Relaxed structures: Tl(0001) on SiO2(110) (rutile structure)

The metal film is strained to fit the substrate, and the learned potential PET-MAD placed it. DFT then relaxed the substrate's upper half and the film's two nearest planes, with the rest of the film rigid.

The interface (48 O, 24 Si and 24 Tl atoms), relaxed in r2SCAN+rVV10:
96
Lattice="-5.9049 0 0 0 -10.6716 0 0 0 30.4431" pbc="T T F"
O -2.952 -8.007 5.5
O -2.952 -5.339 5.5
O -2.952 -2.671 5.5
O -2.952 -0.003 5.5
O -4.816 -9.34 6.539
Si -2.952 -9.341 6.499
O -1.088 -9.34 6.537
O -4.816 -6.672 6.539
Si -2.952 -6.673 6.499
O -1.088 -6.672 6.537
O -4.816 -4.004 6.539
Si -2.952 -4.005 6.499
O -1.088 -4.004 6.537
O -4.816 -1.336 6.539
Si -2.952 -1.337 6.499
O -1.088 -1.336 6.537
Si 0.001 -8.006 6.781
Si 0.001 -5.338 6.781
Si 0.001 -2.67 6.781
Si 0.001 -0.002 6.781
O -2.952 -8.005 7.809
O -2.952 -5.337 7.809
O -2.952 -2.669 7.809
O -2.952 -0.001 7.809
O 0 -8.004 8.478
O 0 -5.336 8.478
O 0 -2.668 8.478
O 0 -0.001 8.478
O -4.099 -9.338 9.617
O -1.806 -9.338 9.617
Si 0 -9.338 9.617
Si -2.953 -8.004 9.617
O -4.099 -6.67 9.617
O -1.806 -6.67 9.617
Si 0 -6.67 9.617
Si -2.953 -5.336 9.617
O -4.099 -4.002 9.617
O -1.806 -4.002 9.617
Si 0 -4.002 9.617
Si -2.953 -2.668 9.617
O -4.099 -1.334 9.617
O -1.806 -1.334 9.617
Si 0 -1.334 9.617
Si -2.953 0 9.617
O -5.904 -10.65 10.739
O -5.904 -5.358 10.739
O 0 -8.004 10.751
O 0 -2.668 10.786
O -2.958 -10.651 11.424
O -2.956 -8.004 11.432
O -2.958 -5.356 11.424
O -2.957 -2.668 11.422
Si -0.003 -8.004 12.448
Si -0.003 -5.334 12.428
Si -0.003 -0.002 12.428
O -4.791 -4.061 12.65
O -1.123 -4.064 12.636
O -1.123 -1.273 12.637
O -4.814 -9.327 12.685
Si -2.955 -9.34 12.691
O -1.098 -9.327 12.678
O -4.814 -6.681 12.685
Si -2.955 -6.668 12.69
O -1.098 -6.681 12.678
Si -2.955 -4.009 12.672
Si -0.006 -2.668 12.719
O -4.791 -1.275 12.651
Si -2.955 -1.327 12.672
O -2.953 -10.664 13.733
O -2.952 -8.004 13.729
O -2.953 -5.344 13.732
O -2.951 -2.668 13.714
Tl -0.148 -2.683 15.583
Tl -0.289 -9.783 16.157
Tl -0.29 -6.275 16.158
Tl -3.161 -4.452 16.245
Tl -3.159 -0.94 16.241
Tl -3.248 -8.03 16.316
Tl -5.764 -4.362 18.782
Tl -5.763 -1.032 18.785
Tl -5.734 -8.035 19.034
Tl -2.748 -9.853 19.085
Tl -2.747 -6.216 19.085
Tl -2.787 -2.7 19.136
Tl -0.659 -9.822 21.732
Tl -3.611 -8.043 21.732
Tl -0.659 -6.265 21.732
Tl -3.611 -4.486 21.732
Tl -0.659 -2.707 21.732
Tl -3.611 -0.929 21.732
Tl -2.627 -9.822 24.49
Tl -5.58 -8.043 24.49
Tl -2.627 -6.265 24.49
Tl -5.58 -4.486 24.49
Tl -2.627 -2.707 24.49
Tl -5.58 -0.929 24.49

The strained film alone (24 Tl atoms), relaxed in r2SCAN+rVV10:
24
Lattice="-5.9049 0 0 0 -10.6716 0 0 0 30.4431" pbc="T T F"
Tl -0.321 -2.696 16.157
Tl -0.347 -9.805 16.283
Tl -3.301 -8.033 16.311
Tl -0.347 -6.261 16.284
Tl -3.277 -4.482 16.289
Tl -3.277 -0.914 16.287
Tl -5.667 -4.45 19.026
Tl -5.666 -0.953 19.027
Tl -2.701 -9.825 19.084
Tl -5.662 -8.038 19.074
Tl -2.702 -6.251 19.085
Tl -2.694 -2.702 19.075
Tl -0.659 -9.822 21.732
Tl -3.611 -8.043 21.732
Tl -0.659 -6.265 21.732
Tl -3.611 -4.486 21.732
Tl -0.659 -2.707 21.732
Tl -3.611 -0.929 21.732
Tl -2.627 -9.822 24.49
Tl -5.58 -8.043 24.49
Tl -2.627 -6.265 24.49
Tl -5.58 -4.486 24.49
Tl -2.627 -2.707 24.49
Tl -5.58 -0.929 24.49

The substrate's slab alone (48 O and 24 Si atoms), relaxed in r2SCAN+rVV10:
72
Lattice="-5.9049 0 0 0 -10.6716 0 0 0 30.4431" pbc="T T F"
O -2.952 -8.007 5.5
O -2.952 -5.339 5.5
O -2.952 -2.671 5.5
O -2.952 -0.003 5.5
O -4.816 -9.34 6.539
Si -2.952 -9.341 6.499
O -1.088 -9.34 6.537
O -4.816 -6.672 6.539
Si -2.952 -6.673 6.499
O -1.088 -6.672 6.537
O -4.816 -4.004 6.539
Si -2.952 -4.005 6.499
O -1.088 -4.004 6.537
O -4.816 -1.336 6.539
Si -2.952 -1.337 6.499
O -1.088 -1.336 6.537
Si 0.001 -8.006 6.781
Si 0.001 -5.338 6.781
Si 0.001 -2.67 6.781
Si 0.001 -0.002 6.781
O -2.952 -8.005 7.809
O -2.952 -5.337 7.809
O -2.952 -2.669 7.809
O -2.952 -0.001 7.809
O 0 -8.004 8.478
O 0 -5.336 8.478
O 0 -2.668 8.478
O 0 -0.001 8.478
O -4.099 -9.338 9.617
O -1.806 -9.338 9.617
Si 0 -9.338 9.617
Si -2.953 -8.004 9.617
O -4.099 -6.67 9.617
O -1.806 -6.67 9.617
Si 0 -6.67 9.617
Si -2.953 -5.336 9.617
O -4.099 -4.002 9.617
O -1.806 -4.002 9.617
Si 0 -4.002 9.617
Si -2.953 -2.668 9.617
O -4.099 -1.334 9.617
O -1.806 -1.334 9.617
Si 0 -1.334 9.617
Si -2.953 0 9.617
O 0 -8.004 10.756
O 0 -5.336 10.756
O 0 -2.668 10.756
O 0 -0.001 10.756
O -2.953 -8.005 11.425
O -2.953 -5.337 11.425
O -2.953 -2.669 11.425
O -2.953 -0.001 11.425
Si 0 -8.005 12.453
Si 0 -5.337 12.453
Si 0 -2.67 12.453
Si 0 -0.002 12.453
O -4.816 -9.339 12.696
Si -2.952 -9.34 12.735
O -1.089 -9.339 12.696
O -4.816 -6.671 12.696
Si -2.952 -6.672 12.735
O -1.089 -6.671 12.696
O -4.816 -4.003 12.696
Si -2.952 -4.005 12.735
O -1.089 -4.003 12.696
O -4.816 -1.336 12.696
Si -2.952 -1.337 12.735
O -1.089 -1.336 12.696
O -2.952 -8.007 13.734
O -2.952 -5.339 13.734
O -2.952 -2.671 13.734
O -2.952 -0.003 13.734

The strained film alone (24 Tl atoms), relaxed in r2SCAN+rVV10:
24
Lattice="-5.9049 0 0 0 -10.6716 0 0 0 30.4431" pbc="T T F"
Tl -0.699 -9.842 15.95
Tl -3.652 -8.063 15.95
Tl -0.699 -6.285 15.95
Tl -3.652 -4.506 15.95
Tl -0.699 -2.727 15.95
Tl -3.652 -0.949 15.95
Tl -2.913 -9.853 18.739
Tl -5.865 -8.074 18.739
Tl -2.913 -6.296 18.739
Tl -5.865 -4.517 18.739
Tl -2.913 -2.738 18.739
Tl -5.865 -0.96 18.739
Tl -0.786 -9.847 21.411
Tl -3.738 -8.068 21.411
Tl -0.786 -6.289 21.411
Tl -3.738 -4.511 21.411
Tl -0.786 -2.732 21.411
Tl -3.738 -0.954 21.411
Tl -2.754 -9.847 24.169
Tl -5.706 -8.068 24.169
Tl -2.754 -6.289 24.169
Tl -5.706 -4.511 24.169
Tl -2.754 -2.732 24.169
Tl -5.706 -0.954 24.169
